Relaxed surfaces of GaLiSn (F-43m)

Miller indices refer to the conventional cell with roughly a = 6.3 Å. A slab's termination, or an adsorbate's site, needn't be the most stable one. Unless it was free, the lattice is the bulk crystal's, which may come from another functional.

A (100) slab (10 Ga, 10 Li and 10 Sn atoms), relaxed in r2SCAN with the first 12 atoms held:
30
Lattice="4.5165 0 0 0 9.0329 0 0 0 28.6513" pbc="T T F"
Ga 0 0 11.93
Li 2.258 2.258 11.93
Ga 0 4.516 11.93
Li 2.258 6.775 11.93
Sn 0 2.258 13.527
Sn 0 6.775 13.527
Li 0 0 15.124
Ga 2.258 2.258 15.124
Li 0 4.516 15.124
Ga 2.258 6.775 15.124
Sn 2.258 0 16.721
Sn 2.258 4.516 16.721
Sn 0.005 6.245 6.906
Sn 0.067 3.407 7.804
Li 0.031 0.239 8.238
Ga 2.263 6.755 8.483
Ga 2.323 2.274 8.711
Li 4.514 6.596 9.959
Sn 2.268 8.995 10.216
Sn 2.248 4.561 10.278
Ga 0 0.114 18.293
Li 2.254 6.803 18.287
Li 2.258 2.14 18.388
Ga 0 4.624 18.382
Sn 4.516 2.333 20.016
Sn 4.514 6.916 20.141
Li 2.257 4.496 20.407
Ga 2.256 8.441 20.564
Ga 2.257 1.798 21.619
Li 4.515 0.352 22.177

A (331) slab (20 Ga, 20 Li and 20 Sn atoms), relaxed in r2SCAN with the first 26 atoms held:
60
Lattice="4.5165 0 0 0 19.6868 0 0 0 28.9333" pbc="T T F"
Ga 0 1.036 11.536
Ga 2.258 10.88 11.536
Li 2.258 7.771 12.269
Li 0 17.615 12.269
Sn 0 6.217 12.635
Sn 2.258 16.06 12.635
Ga 2.258 4.663 13.001
Ga 0 14.506 13.001
Li 2.258 1.554 13.734
Li 0 11.398 13.734
Sn 0 0 14.1
Sn 2.258 9.843 14.1
Ga 0 8.289 14.467
Ga 2.258 18.133 14.467
Li 0 5.181 15.199
Li 2.258 15.024 15.199
Sn 2.258 3.627 15.566
Sn 0 13.47 15.566
Ga 0 2.072 15.932
Ga 2.258 11.916 15.932
Li 2.258 8.807 16.665
Li 0 18.651 16.665
Sn 0 7.253 17.031
Sn 2.258 17.096 17.031
Ga 2.258 5.699 17.397
Ga 0 15.542 17.397
Li 0 16.782 7.777
Sn 0 5.45 7.934
Ga 0 2.426 7.979
Sn 2.258 15.131 8.052
Li 2.258 0.714 8.635
Ga 2.258 3.693 8.604
Li 0 10.433 8.915
Ga 0 14.044 9.008
Sn 2.258 8.903 9.581
Sn 0 18.785 9.672
Ga 0 7.393 10.036
Li 2.258 5.949 10.086
Ga 2.258 17.169 10.051
Li 0 4.153 10.63
Li 2.258 14.047 10.727
Sn 2.258 2.559 11.17
Sn 0 12.397 11.154
Li 2.258 13.875 18.005
Li 2.258 2.409 18.086
Sn 2.258 10.997 18.51
Ga 0 9.394 18.752
Sn 0 0.808 18.861
Ga 2.258 18.887 19.207
Li 0 17.506 19.426
Li 0 6.424 19.674
Sn 0 14.744 20.034
Ga 0 3.218 20.07
Sn 2.258 4.682 20.063
Li 0 11.767 20.152
Ga 2.258 13.202 21.005
Ga 2.258 7.216 21.241
Sn 2.258 16.452 21.298
Sn 0 8.658 21.446
Li 2.258 10.457 21.862

A (310) slab (11 Ga, 11 Li and 11 Sn atoms), relaxed in r2SCAN with the first 9 atoms held:
33
Lattice="6.3872 0 0 0 10.0991 0 0 0 24.3791" pbc="T T F"
Ga 0 2.02 11.18
Li 3.194 2.02 11.18
Sn 1.597 7.069 11.18
Sn 4.79 0 12.19
Li 0 5.05 12.19
Ga 3.194 5.05 12.19
Sn 1.597 3.03 13.199
Ga 0 8.079 13.199
Li 3.194 8.079 13.199
Sn 2.762 5.252 7.885
Li 1.657 8.209 7.901
Ga 5.314 0.57 8.039
Ga 3.603 2.601 7.983
Li 0.305 3.362 8.008
Sn 4.67 7.963 7.962
Sn 1.567 1.007 8.968
Ga 0.215 6.021 9.037
Sn 4.72 4.181 10.057
Ga 3.225 9.167 10.112
Li 0.028 9.147 10.176
Li 4.645 6.989 10.854
Li 4.645 3.111 13.525
Li 0.028 0.952 14.203
Ga 3.225 0.932 14.267
Sn 4.72 5.918 14.322
Ga 0.215 4.078 15.342
Sn 1.567 9.092 15.411
Ga 5.314 9.529 16.34
Sn 4.67 2.136 16.417
Li 0.305 6.737 16.371
Ga 3.603 7.498 16.396
Li 1.657 1.89 16.478
Sn 2.762 4.847 16.494

A (211) slab (10 Ga, 10 Li and 10 Sn atoms), relaxed in r2SCAN with the first 9 atoms held:
30
Lattice="4.5165 0 0 0 11.063 0 0 0 27.3179" pbc="T T F"
Sn 0 0.922 12.355
Ga 0 3.688 12.355
Li 0 9.219 12.355
Ga 2.258 0 13.659
Li 2.258 5.532 13.659
Sn 2.258 8.297 13.659
Li 0 1.844 14.963
Sn 0 4.61 14.963
Ga 0 7.375 14.963
Sn 0 5.517 7.647
Sn 2.258 1.245 8.059
Ga 2.258 4.046 8.338
Li 2.258 9.63 8.689
Li 0 3.036 9.447
Sn 0 8.073 9.545
Ga 0 0.23 9.562
Li 2.258 1.677 10.906
Sn 2.258 4.675 10.993
Ga 2.258 7.487 11.009
Li 0 6.388 12.06
Sn 2.258 0.91 16.263
Ga 2.258 3.679 16.267
Li 2.258 9.149 16.322
Ga 0 0.06 17.645
Li 0 5.137 17.721
Sn 0 8.101 17.753
Ga 2.258 6.685 18.281
Ga 0 2.553 18.689
Li 2.258 0.914 19.15
Sn 2.258 4.072 19.152

A (111) slab (4 Ga, 4 Li and 4 Sn atoms), relaxed in r2SCAN with the first 6 atoms held:
12
Lattice="4.5165 0 0 -2.2582 3.9114 0 0 0 27.1869" pbc="T T F"
Li 2.258 1.304 10.828
Sn 0 0 11.75
Ga 0 2.608 12.672
Li 0 0 14.515
Sn 0 2.608 15.437
Ga 2.258 1.304 16.359
Li 0 2.608 6.986
Sn 2.258 1.304 8.008
Ga 0 0 8.975
Li 0 2.608 18.156
Sn 2.258 1.304 19.317
Ga 0 0 19.848

A (110) slab (7 Ga, 7 Li and 7 Sn atoms), relaxed in r2SCAN:
21
Lattice="4.5165 0 0 0 6.3872 0 0 0 27.8294" pbc="T T F"
Li 0 3.316 6.833
Sn 2.258 1.628 6.922
Ga 0 0.342 7.608
Ga 2.258 3.077 9.34
Li 2.258 6.385 9.313
Sn 0 4.682 9.371
Sn 2.258 1.535 11.644
Ga 0 6.331 11.649
Li 0 3.14 11.651
Ga 2.258 3.116 13.915
Sn 0 4.722 13.915
Li 2.258 6.34 13.915
Sn 2.258 1.535 16.186
Li 0 3.14 16.179
Ga 0 6.331 16.181
Ga 2.258 3.077 18.489
Sn 0 4.682 18.458
Li 2.258 6.385 18.516
Ga 0 0.342 20.222
Sn 2.258 1.628 20.907
Li 0 3.316 20.997

A (210) slab (20 Ga, 20 Li and 20 Sn atoms), relaxed in r2SCAN with the first 26 atoms held:
60
Lattice="6.3872 0 0 0 14.2823 0 0 0 28.5623" pbc="T T F"
Sn 4.79 3.571 11.425
Sn 1.597 10.712 11.425
Ga 0 1.428 12.139
Li 3.194 1.428 12.139
Li 0 8.569 12.139
Ga 3.194 8.569 12.139
Sn 1.597 6.427 12.853
Sn 4.79 13.568 12.853
Li 0 4.285 13.567
Ga 3.194 4.285 13.567
Ga 0 11.426 13.567
Li 3.194 11.426 13.567
Sn 1.597 2.142 14.281
Sn 4.79 9.284 14.281
Li 0 0 14.995
Ga 3.194 0 14.995
Ga 0 7.141 14.995
Li 3.194 7.141 14.995
Sn 4.79 4.999 15.709
Sn 1.597 12.14 15.709
Ga 0 2.856 16.424
Li 3.194 2.856 16.424
Li 0 9.998 16.424
Ga 3.194 9.998 16.424
Sn 4.79 0.714 17.138
Sn 1.597 7.855 17.138
Sn 5.168 2.52 7.113
Li 3.36 0.124 7.616
Sn 1.39 4.977 8.243
Li 4.717 5.214 8.3
Sn 4.904 12.065 8.277
Ga 6.024 0.3 8.37
Ga 1.746 7.678 8.703
Li 2.874 10.217 8.844
Ga 3.293 2.874 9.158
Ga 6.337 9.893 9.359
Li 0.3 2.892 9.607
Sn 4.589 7.839 9.877
Sn 1.78 0.619 9.954
Li 2.955 5.531 10.642
Ga 6.384 5.75 10.642
Ga 3.382 12.732 10.604
Li 6.323 12.786 10.639
Ga 3.19 5.676 17.92
Li 6.149 5.895 17.921
Li 3.129 12.922 17.924
Ga 0.189 12.976 17.958
Sn 4.973 10.807 18.608
Sn 1.396 3.587 18.686
Li 3.494 8.534 18.955
Ga 3.144 1.533 19.204
Ga 0.099 8.552 19.405
Li 6.068 1.209 19.718
Ga 4.94 3.748 19.859
Ga 2.83 11.126 20.193
Li 1.523 6.212 20.262
Sn 4.583 6.449 20.319
Sn 1.711 13.643 20.285
Li 0.167 11.301 20.946
Sn 1.975 8.906 21.449
